Relaxed structures: InP/In0.9375Ga0.0625P on InP(001)

Each layer is strained to the substrate's lattice, and an alloy is one quasirandom cell.

A superlattice of the two layers (GaIn47P48), relaxed in r2SCAN:
96
Lattice="8.3226 0 0 0 8.3226 0 0 0 35.1328" pbc="T T T"
In 0.005 0.004 0.745
In 4.156 0.004 0.745
In 0.005 4.157 0.745
In 4.156 4.157 0.745
P 2.081 0.002 2.22
P 6.242 0.003 2.209
P 2.081 4.16 2.22
P 6.242 4.158 2.209
In 2.081 2.081 3.688
In 6.242 2.081 3.683
In 2.081 6.242 3.685
In 6.242 6.242 3.678
P 4.163 2.081 5.154
P 8.321 2.081 5.154
P 4.163 6.242 5.151
P 8.321 6.242 5.151
In 4.162 0 6.621
In 8.322 0 6.621
In 4.162 4.162 6.621
In 8.322 4.162 6.621
P 2.081 0 8.089
P 6.242 0 8.091
P 2.081 4.161 8.089
P 6.242 4.161 8.091
In 2.081 2.081 9.558
In 6.242 2.081 9.559
In 2.081 6.242 9.558
In 6.242 6.242 9.559
P 0 2.081 11.027
P 4.161 2.081 11.027
P 0 6.242 11.027
P 4.161 6.242 11.027
In 0 -0.001 12.495
In 4.162 -0.001 12.495
In 0 4.162 12.495
In 4.162 4.162 12.495
P 2.081 0 13.963
P 2.081 4.162 13.963
P 6.242 4.162 13.965
P 6.242 8.322 13.965
In 2.081 2.081 15.43
In 6.242 2.081 15.433
In 2.081 6.242 15.431
In 6.242 6.242 15.435
P 0.001 2.081 16.898
P 4.16 2.081 16.898
P 0.003 6.242 16.905
P 4.158 6.242 16.905
In 0.003 0.004 18.371
In 4.158 0.004 18.371
In 0.003 4.158 18.371
In 4.158 4.158 18.371
P 2.081 0.013 19.848
P 6.242 0.005 19.831
P 2.081 4.148 19.848
P 6.242 4.156 19.831
In 2.081 2.081 21.344
In 6.242 2.081 21.307
In 2.081 6.242 21.295
In 6.242 6.242 21.288
P 4.183 2.081 22.803
P 8.301 2.081 22.803
P 4.165 6.242 22.753
P 8.319 6.242 22.753
In 4.186 4.184 24.247
In 8.298 4.184 24.247
In 4.186 8.3 24.247
In 8.298 8.3 24.247
P 2.081 4.162 25.67
P 2.081 8.322 25.67
P 6.242 4.265 25.763
P 6.242 8.219 25.763
In 2.081 2.081 27.125
In 6.242 2.081 27.124
In 2.081 6.242 27.125
Ga 6.242 6.242 27.125
P 4.265 6.242 28.487
P 8.219 6.242 28.487
P 4.162 2.081 28.58
P 8.321 2.081 28.58
In 4.184 4.186 30.003
In 8.3 4.186 30.003
In 4.184 8.298 30.003
In 8.3 8.298 30.003
P 2.081 4.184 31.447
P 2.081 8.3 31.447
P 6.242 4.166 31.496
P 6.242 8.318 31.496
In 2.081 2.081 32.902
In 2.081 6.242 32.943
In 6.242 2.081 32.951
In 6.242 6.242 32.963
P 0.013 2.081 34.399
P 4.148 2.081 34.399
P 0.006 6.242 34.419
P 4.156 6.242 34.419
